Relaxed crystal structures

TmAl3C3 (P63/mmc), relaxed in r2SCAN:
{"group": "P6_3/mmc", "cell": {"a": 3.396, "c": 17.117}, "sites": [["Tm", "2a", 0, 0, 0], ["Al", "2c", "1/3", "2/3", 0.25], ["Al", "4f", "1/3", "2/3", 0.633], ["C", "2d", "1/3", "2/3", 0.75], ["C", "4f", "1/3", "2/3", 0.0914]]}

ScAl3C3 (Pnma), relaxed in r2SCAN:
{"group": "Pnma", "cell": {"a": 16.698, "b": 3.344, "c": 5.796}, "sites": [["Sc", "4c", 0.0028, 0.25, 0.2468], ["Al", "4c", 0.1292, 0.25, 0.5928], ["Al", "4c", 0.2623, 0.25, 0.9145], ["Al", "4c", 0.3694, 0.25, 0.5704], ["C", "4c", 0.0823, 0.25, 0.9149], ["C", "4c", 0.2499, 0.25, 0.5814], ["C", "4c", 0.4076, 0.25, 0.9154]]}

ScAl3C3 (Pbca), relaxed in r2SCAN:
{"group": "Pbca", "cell": {"a": 6.691, "b": 5.79, "c": 16.695}, "sites": [["Sc", "8c", 0.1251, 0.2492, 0.9991], ["Al", "8c", 0.1246, 0.5825, 0.2617], ["Al", "8c", 0.1169, 0.9216, 0.3707], ["Al", "8c", 0.133, 0.9111, 0.1304], ["C", "8c", 0.1234, 0.5828, 0.408], ["C", "8c", 0.1272, 0.5833, 0.0826], ["C", "8c", 0.1252, 0.9161, 0.2504]]}

LuSc3C3 (R3c), relaxed in PBEsol:
{"group": "R3c", "cell": {"a": 10.257, "c": 6.236}, "sites": [["Lu", "6a", 0, 0, 0.1], ["Sc", "18b", 0.8689, 0.2303, 0.62], ["C", "18b", 0.8277, 0.038, 0.4065]]}
